Relaxed structures from a DFT study of a Ga dangling bond (backed by three As) near the interface of Al2O3 on In0.5Ga0.5As(110)

They can include metastable forms and reference structures, such as a clean host or a free molecule. Learned potentials proposed many of the starting structures, and made any amorphous part.

A periodic cell (Al120As108Ga60H7In48O180, charge -1), relaxed in HSE06:
523
Lattice="11.849 12.4576 0 -11.849 12.4576 0 0.4713 -0.3127 30.4117" pbc="T T T"
As 1.661 4.099 0.034
Ga 3.444 6.203 0.009
As 1.659 8.296 0.118
As -4.49 8.268 0.189
As 7.347 8.263 0.185
As 1.654 16.62 0.156
As 1.629 20.682 0.197
As -10.23 12.397 0.307
As 1.637 12.516 0.297
As -4.054 16.6 0.435
As 7.82 16.602 0.433
Ga 3.103 18.663 0.499
Ga -2.942 6.465 0.666
Ga -2.9 10.029 0.734
Ga 8.934 10.02 0.73
Ga -2.792 14.376 0.653
Ga 9.082 14.364 0.659
Ga -2.97 18.908 0.662
Ga -9.121 10.283 0.84
Ga 2.685 10.345 0.792
As -4.105 12.285 0.83
As 7.749 12.282 0.83
Ga -9.151 14.539 0.828
Ga 2.773 14.604 0.886
H -3.284 12.295 2.106
H 8.572 12.295 2.105
In 0.274 4.145 2.255
In 0.341 8.234 2.359
In 0.222 16.602 2.359
In 0.268 20.682 2.441
As -1.363 6.216 2.531
As 4.387 6.173 2.48
In -5.776 8.223 2.477
In 6.021 8.191 2.465
In -11.689 12.371 2.488
In 0.162 12.374 2.472
In 6.133 16.635 2.503
In -5.77 16.664 2.5
As -1.341 2.058 2.63
As -1.379 10.239 2.639
As -7.428 10.266 2.613
As 4.393 10.273 2.577
As -1.36 14.504 2.626
As -7.413 14.589 2.58
As 4.481 14.588 2.633
As 4.454 18.635 2.587
As -1.416 18.664 2.557
As -1.399 22.707 2.641
In -6.017 12.425 2.683
In 5.842 12.393 2.691
As 1.704 4.134 4.522
Ga -2.773 6.194 4.609
Ga 3.174 6.16 4.612
As -4.192 8.248 4.581
As 1.754 8.221 4.584
As 7.62 8.25 4.574
Ga -2.843 10.335 4.641
As -10.119 12.404 4.611
As 1.729 12.406 4.602
Ga -2.85 14.488 4.641
Ga 9.015 14.472 4.635
As -4.196 16.568 4.605
As 1.698 16.583 4.575
As 7.688 16.575 4.611
Ga -2.826 18.65 4.628
As 1.742 20.682 4.617
Ga -8.775 10.313 4.689
Ga 3.077 10.31 4.668
Ga 8.992 10.312 4.654
As -4.254 12.415 4.656
As 7.603 12.404 4.662
Ga -8.782 14.524 4.661
Ga 3.07 14.515 4.69
Ga 3.133 18.616 4.657
In 0.139 4.102 6.623
In 0.135 8.255 6.635
As -1.465 2.026 6.707
As -1.453 6.179 6.705
As 4.465 6.168 6.726
In -5.774 8.241 6.676
In 6.058 8.239 6.682
As -7.368 10.325 6.717
As -1.464 10.339 6.696
As 4.472 10.327 6.71
In -11.716 12.413 6.682
In 0.135 12.414 6.677
As -7.402 14.497 6.735
As -1.473 14.479 6.709
As 4.46 14.497 6.749
In -5.783 16.563 6.7
In 0.117 16.561 6.664
In 6.081 16.561 6.694
As -1.476 18.636 6.711
As 4.476 18.626 6.725
In 0.116 20.708 6.666
As -1.469 22.796 6.702
In -5.801 12.425 6.765
In 6.051 12.413 6.768
As 1.705 8.257 8.741
As 1.695 4.104 8.753
Ga -2.818 6.175 8.786
Ga 3.076 6.176 8.763
As -4.184 8.252 8.765
As 7.657 8.253 8.767
Ga -8.762 10.325 8.757
Ga -2.825 10.337 8.763
Ga 3.085 10.325 8.752
Ga 9.018 10.335 8.77
As -10.131 12.406 8.773
As -4.197 12.414 8.828
As 1.717 12.409 8.77
As 7.655 12.416 8.831
Ga -8.776 14.496 8.805
Ga -2.824 14.484 8.795
Ga 3.076 14.494 8.813
Ga 9.032 14.484 8.792
As -4.197 16.553 8.792
As 1.697 16.562 8.77
As 7.66 16.555 8.791
Ga -2.831 18.632 8.795
Ga 3.076 18.633 8.763
As 1.707 20.712 8.752
As 4.462 6.172 10.811
In -5.787 8.24 10.838
In 6.056 8.24 10.84
In 0.132 8.264 10.837
As -7.362 10.329 10.79
As -1.479 10.338 10.834
As 4.485 10.331 10.787
As 4.467 18.629 10.806
In 0.13 20.72 10.846
As -1.479 22.795 10.837
In 0.135 -0.048 10.861
As -1.468 2.03 10.88
In 0.138 4.094 10.867
As -1.458 6.175 10.876
In -5.807 12.43 10.9
In 0.135 12.411 10.859
In 6.043 12.429 10.901
As -7.411 14.489 10.894
As -1.47 14.487 10.879
As 4.441 14.491 10.899
In -5.799 16.552 10.868
In 0.135 16.552 10.879
In 6.056 16.552 10.867
As -1.461 18.632 10.879
Ga -2.929 10.356 12.844
Ga 8.919 10.354 12.845
As 1.764 4.098 12.939
Ga -2.846 6.173 12.943
Ga 3.114 6.179 12.865
As -4.235 8.232 12.948
As 7.611 8.233 12.949
As 1.757 8.265 12.891
Ga -8.682 10.327 12.86
Ga 3.165 10.327 12.857
As -10.095 12.374 12.931
As 1.754 12.376 12.93
Ga -2.863 14.489 12.944
Ga 8.988 14.488 12.946
As 1.765 16.556 12.945
Ga -2.85 18.631 12.944
Ga 3.116 18.636 12.862
As 1.759 20.721 12.896
As -4.262 12.449 13.008
As 7.588 12.448 13.009
Ga -8.735 14.463 13.006
Ga 3.115 14.463 13.01
As -4.242 16.569 12.982
As 7.61 16.569 12.983
In 0.102 8.328 14.924
As -1.576 10.296 14.858
As -7.262 10.399 14.876
As 4.586 10.4 14.874
In 0.007 12.349 14.877
In 11.856 12.349 14.878
As -1.387 14.515 14.947
In 0.101 20.785 14.926
As -1.576 22.752 14.859
As -1.386 2.057 14.951
In 0.197 4.109 15.026
As -1.413 6.178 14.988
As 4.381 6.171 14.98
In -5.84 8.22 15.038
In 6.007 8.221 15.039
In 0.196 16.567 15.03
As -1.414 18.636 14.987
As 4.383 18.628 14.977
As -7.393 14.461 15.149
In -5.853 16.549 15.078
In 6.001 16.549 15.081
As 4.458 14.462 15.151
In -5.607 12.461 15.307
In 6.242 12.46 15.306
Ga 2.612 6.449 16.696
Ga -8.825 10.303 16.735
Ga 3.025 10.303 16.734
Ga 2.613 18.908 16.694
Ga -2.912 10.283 16.934
Ga 8.934 10.281 16.933
As -10.223 12.369 16.922
As 1.624 12.368 16.922
As -3.958 16.338 16.947
Ga -2.832 6.055 17.003
Ga -9.042 14.492 17.024
Ga 2.809 14.489 17.025
As 7.895 16.336 16.951
Ga -2.835 18.514 17
As 1.377 8.483 17.134
As 1.377 20.94 17.135
As -4.275 8.091 17.173
As 7.571 8.092 17.174
Ga -2.316 14.301 17.235
Ga 9.539 14.297 17.244
As 1.482 4.252 17.322
As 1.484 16.709 17.323
As -4.026 12.466 17.44
As 7.822 12.464 17.44
H -7.875 10.402 18.003
H 3.974 10.407 18.002
H -4.738 16.451 18.238
H 7.114 16.453 18.241
O 3.578 6.629 18.34
O -1.519 9.974 18.302
O 3.584 19.085 18.335
O -1.52 22.433 18.3
O -1.083 2.792 18.448
O -1.086 15.246 18.442
O -1.891 5.532 18.856
O -8.457 13.908 18.906
O 3.394 13.905 18.907
O -1.894 17.989 18.851
Al -0.546 4.401 19.074
O -1.389 12.906 19.077
O 10.461 12.91 19.077
Al -0.548 16.857 19.065
Al -0.866 11.322 19.227
Al 10.982 11.324 19.224
O -6.873 16.513 19.153
O 4.981 16.511 19.151
Al -9.754 12.594 19.293
Al 2.095 12.589 19.293
Al 3.789 5.277 19.417
Al 3.793 17.733 19.412
Al 3.857 7.842 19.581
Al -4.811 8.435 19.625
Al 7.035 8.437 19.627
O -6.686 9.018 19.584
O 5.159 9.019 19.588
Al 3.861 20.299 19.577
Al -2.113 9.091 19.738
O -3.804 9.863 19.696
O 8.044 9.864 19.696
O 0.795 11.164 19.737
Al -2.116 21.55 19.735
O 0.795 23.623 19.734
O -3.09 7.648 19.884
O -3.093 20.107 19.88
Al -0.7 1.798 19.962
Al -0.699 14.254 19.956
Al -7.836 15.133 20.005
Al 4.016 15.132 20.005
O -5.584 11.559 20.073
O 6.263 11.558 20.079
O 2.773 4.077 20.242
O 2.777 16.535 20.238
O 1.096 1.353 20.277
Al -2.851 6.014 20.263
Al -6.994 10.606 20.335
Al 4.852 10.605 20.342
O -8.65 11.27 20.252
O 3.197 11.269 20.256
O 1.098 13.809 20.275
Al -2.856 18.473 20.256
O 2.297 20.817 20.348
O 0.72 5.702 20.43
O 2.295 8.359 20.353
O -5.918 14.749 20.429
O 5.931 14.746 20.432
Al -5.619 16.466 20.415
Al 6.234 16.463 20.413
O 0.722 18.162 20.429
O -4.505 5.371 20.544
O 4.519 6.496 20.527
Al 1.886 10.097 20.547
O -4.507 17.83 20.543
O 4.522 18.953 20.524
Al 1.888 22.555 20.539
O -0.921 3.594 20.729
O -0.564 8.527 20.677
O -0.919 16.05 20.721
O -0.566 20.982 20.674
O -1.783 10.714 20.779
O 10.066 10.716 20.776
Al -3.754 11.186 20.776
Al 8.092 11.186 20.778
Al -5.538 13.123 20.77
Al 6.308 13.121 20.779
Al 0.789 7.387 20.913
Al 0.79 19.846 20.909
O -3.81 12.968 21.125
O 8.036 12.968 21.13
O -5.158 7.937 21.397
O 6.689 7.939 21.399
Al 1.655 4.61 21.503
Al 1.658 17.068 21.497
Al 5.927 6.315 21.617
Al 5.931 18.77 21.612
O -1.184 13.651 21.702
O 10.663 13.653 21.707
O -8.314 14.593 21.685
O 3.537 14.595 21.686
Al 1.84 1.783 21.805
Al 1.845 14.237 21.802
O -2.019 5.914 21.881
O -6.414 16.957 21.927
O 5.437 16.956 21.924
O -2.022 18.373 21.871
Al -0.669 9.929 21.986
Al -0.669 22.389 21.98
O -6.875 10.176 22.106
O 4.968 10.175 22.113
O -6.619 12.859 22.08
O 5.22 12.857 22.084
O 1.189 9.95 22.163
Al -2.841 13.853 22.241
Al 9.006 13.856 22.245
Al -1.635 16.639 22.238
O 1.188 22.403 22.154
Al -1.631 4.18 22.252
O -4.098 10.472 22.404
O 7.75 10.471 22.404
O 1.125 3.199 22.529
O 1.127 15.654 22.521
Al -5.401 9.245 22.553
Al 6.445 9.246 22.558
O -3.107 15.586 22.61
O 8.741 15.588 22.618
O 2.617 5.432 22.727
O 0.568 7.072 22.721
O 2.618 17.885 22.727
O 0.568 19.53 22.719
Al -1.218 7.135 23.017
O -10.446 12.952 22.968
O 1.407 12.955 22.971
Al -7.04 14.416 23.005
Al 4.811 14.416 23.008
Al -1.22 19.594 23.005
Al -0.389 12.869 23.067
Al 11.457 12.871 23.073
O 5.184 6.585 23.183
O -1.426 8.864 23.194
Al -7.099 11.594 23.241
Al 4.746 11.594 23.247
O 5.188 19.04 23.178
O -1.429 21.322 23.185
O -0.815 11.229 23.298
O 11.038 11.228 23.296
Al 4.315 17.477 23.345
Al 4.311 5.021 23.35
O -0.724 4.366 23.742
Al 1.96 9.659 23.733
O -2.912 12.881 23.719
O 8.942 12.881 23.721
O -0.723 16.831 23.723
Al 1.959 22.109 23.721
O 2.882 8.175 23.839
O 2.885 20.627 23.831
Al 1.958 6.611 23.925
O -5.409 14.411 23.891
O 6.441 14.408 23.89
Al 1.959 19.066 23.922
Al -3.9 11.376 23.959
Al 7.95 11.378 23.958
O -8.647 10.879 24.134
O 3.199 10.894 24.148
Al -4.259 15.741 24.113
Al 7.586 15.739 24.121
O -7.58 15.864 24.053
O 4.27 15.864 24.051
O -5.721 8.72 24.182
O 6.126 8.721 24.187
O -5.599 11.677 24.188
O 6.25 11.676 24.184
O -7.768 13.171 24.157
O 4.08 13.183 24.171
Al 0.465 2.983 24.329
Al 0.461 15.441 24.304
O -0.673 1.546 24.388
Al 4.515 7.639 24.416
O -0.674 14.006 24.376
Al 4.519 20.096 24.406
Al -9.51 13.014 24.489
Al 2.335 13.017 24.499
O -1.728 6.694 24.632
Al -1.137 10.032 24.604
O -4.913 17.2 24.648
O -1.729 19.155 24.622
Al -1.136 22.484 24.596
O 6.922 17.194 24.66
O 3.585 6.016 24.913
O 0.688 9.683 24.919
O 3.589 18.475 24.912
O 0.69 22.127 24.911
O 2.062 2.227 24.954
O -2.988 10.264 24.957
O 8.864 10.266 24.953
O 2.057 14.693 24.96
Al -2.351 13.727 25.233
Al 9.496 13.726 25.238
Al -0.615 5.319 25.282
Al -5.861 13.109 25.275
Al 5.984 13.097 25.287
Al -0.619 17.783 25.265
O 0.894 6.393 25.389
O -3.036 15.361 25.351
O 8.811 15.362 25.357
O 0.9 18.845 25.392
Al -8.17 15.247 25.589
Al 3.689 15.239 25.584
O 0.254 3.834 25.886
Al -5.301 8.493 25.9
Al 6.544 8.494 25.904
O 0.238 16.29 25.86
Al -8.53 11.021 25.973
Al 3.324 11.045 25.994
O -9.804 12.243 26.035
O -4.141 12.915 25.956
O 7.713 12.908 25.955
O -4.328 7 26.071
O -7.034 8.161 26.122
O 4.813 8.169 26.13
O 2.043 12.262 26.054
O -4.329 19.458 26.068
Al -2.579 7.021 26.163
Al -2.581 19.477 26.154
O -6.921 11.458 26.298
O 4.941 11.488 26.293
O -6.852 14.246 26.333
O 5.015 14.262 26.341
Al -5.002 17.756 26.278
Al 6.845 17.756 26.289
O -1.083 10.325 26.372
O -1.081 22.759 26.366
Al 3.765 5.605 26.65
Al 3.773 18.062 26.644
O 2.979 3.981 26.748
O 2.985 16.439 26.74
O -1.667 5.631 26.765
O 2.519 9.721 26.825
Al 0.649 9.954 26.774
Al -2.869 10.091 26.785
Al 8.982 10.088 26.779
O -1.658 18.094 26.757
O 2.517 22.158 26.816
Al 0.648 22.394 26.767
O -4.718 9.807 26.914
O 7.135 9.812 26.909
O -1.769 13.866 26.879
O 10.064 13.856 26.891
O 5.363 5.422 27.05
Al 1.168 6.826 27.134
O 5.365 17.889 27.069
Al 1.174 19.268 27.141
Al -2.874 15.497 27.156
Al 8.976 15.501 27.16
Al 1.319 3.665 27.321
O -2.401 8.365 27.28
Al 1.315 16.12 27.258
O -2.404 20.817 27.276
O 2.884 6.971 27.407
O 2.891 19.415 27.43
Al 3.726 8.57 27.526
O -4.127 16.754 27.476
O 7.719 16.755 27.487
Al 3.732 21.016 27.51
O 0.286 8.283 27.563
O 0.294 20.725 27.58
Al -6.096 10.723 27.681
Al 5.766 10.739 27.674
Al -3.939 12.792 27.721
Al 7.934 12.795 27.719
O 0.928 1.937 27.789
Al -10.099 12.757 27.82
O 0.941 14.43 27.83
O 0.726 5.293 27.95
Al 1.757 12.77 27.86
O 0.734 17.722 27.945
O -2.786 11.463 27.97
O 0.49 11.455 27.965
O 9.075 11.453 27.971
O 0.492 23.894 27.952
Al -6.9 13.651 28.078
Al 4.968 13.662 28.085
Al -0.768 1.842 28.244
O -8.461 12.979 28.238
O 3.408 12.986 28.227
Al -0.769 14.305 28.241
O -1.448 3.496 28.307
O -5.574 12.322 28.289
O 6.293 12.332 28.289
O -3.817 14.439 28.269
O 8.032 14.441 28.274
O -1.452 15.955 28.308
Al -1.001 17.657 28.346
Al -1.002 5.203 28.354
O -7.111 9.57 28.466
O 4.743 9.598 28.456
Al -1.181 8.254 28.622
Al -1.194 20.701 28.617
Al -1.139 11.479 28.78
Al 10.721 11.467 28.784
Al -4.909 15.771 28.851
Al 6.948 15.768 28.863
O -6.423 15.011 29.008
O 5.427 15.02 29.031
O -1.352 6.604 29.343
O -1.346 19.053 29.341
O -1.288 9.815 29.479
O 10.691 13.149 29.497
O -1.164 13.16 29.496
O -1.274 22.258 29.484
H 4.651 18.362 29.761
